Relaxed point defects in Ta5Rh (C2/m)

Each is one defect in a periodic cell, named by the atoms that it adds and removes. Nearby atoms may have rearranged, and its site needn't be the most stable one. Unless it was free, the lattice is the bulk crystal's, which may come from another functional.

One interstitial Br atom (BrRh12Ta60), relaxed in r2SCAN with the lattice free:
73
Lattice="2.0848 10.0062 -6.1228 -4.1696 0 12.2456 6.1487 0 12.2414" pbc="T T T"
Ta 2.042 8.336 -1.054
Ta 2.059 5.008 -1.031
Ta -0.001 0.027 0.014
Ta 3.126 6.654 1.023
Ta 1.064 4.927 2.028
Ta 1.143 8.336 1.984
Ta 1.015 1.655 2.05
Rh 4.115 8.336 3.06
Ta 2.078 3.302 4.082
Ta 2.082 6.633 4.085
Ta -0.025 1.658 5.091
Ta 0.007 4.923 5.145
Ta 5.104 6.654 5.098
Ta 0.048 8.336 5.228
Ta 3.072 1.663 6.116
Ta 3.074 5.003 6.127
Ta -2.086 6.64 6.136
Ta 3.074 8.336 6.126
Ta 1.041 0.013 7.146
Ta 1.043 3.335 7.177
Ta 6.171 5.008 7.152
Ta 1.035 6.655 7.2
Ta 6.188 8.336 7.174
Ta 4.063 0.033 8.159
Ta -1.021 1.739 8.151
Ta 4.067 3.364 8.162
Ta -1.07 5.011 8.173
Ta 4.088 6.678 8.167
Ta -1.101 8.336 8.181
Ta 4.088 9.994 8.167
Rh 2.03 1.677 9.183
Rh 2.03 5.024 9.183
Rh 7.19 6.619 9.181
Rh 2.03 8.336 9.183
Ta -0.003 0.033 10.208
Ta 5.081 1.739 10.215
Ta -0.006 3.364 10.205
Ta 5.13 5.011 10.194
Ta -0.028 6.678 10.199
Ta 5.162 8.336 10.186
Ta -0.028 9.994 10.199
Ta 3.019 0.013 11.22
Ta 3.018 3.335 11.189
Ta 3.026 6.655 11.167
Ta -2.078 1.743 11.268
Ta 6.147 3.333 12.243
Ta 0.987 5.003 12.239
Ta 6.147 6.64 12.23
Ta 0.987 8.336 12.24
Ta 0.989 1.663 12.25
Ta 4.012 8.336 13.138
Ta 4.054 4.923 13.222
Ta -1.05 0.011 13.323
Ta 4.086 1.658 13.275
Ta -1.042 3.331 13.3
Ta 1.982 3.302 14.285
Ta 1.979 6.633 14.282
Rh 5.105 0.047 15.304
Rh -0.054 1.643 15.306
Rh 5.105 3.227 15.304
Rh -0.054 4.99 15.306
Rh 5.105 6.061 15.304
Br 5.105 8.336 15.304
Ta 3.046 1.655 16.316
Ta 2.997 4.927 16.338
Ta 2.918 8.336 16.383
Ta 0.941 0.011 17.289
Ta 0.933 3.331 17.312
Ta 4.062 0.027 18.353
Ta 4.062 3.333 18.365
Ta 1.969 1.743 19.344
Rh 3.02 0.606 21.427
Rh 3.02 3.44 21.427
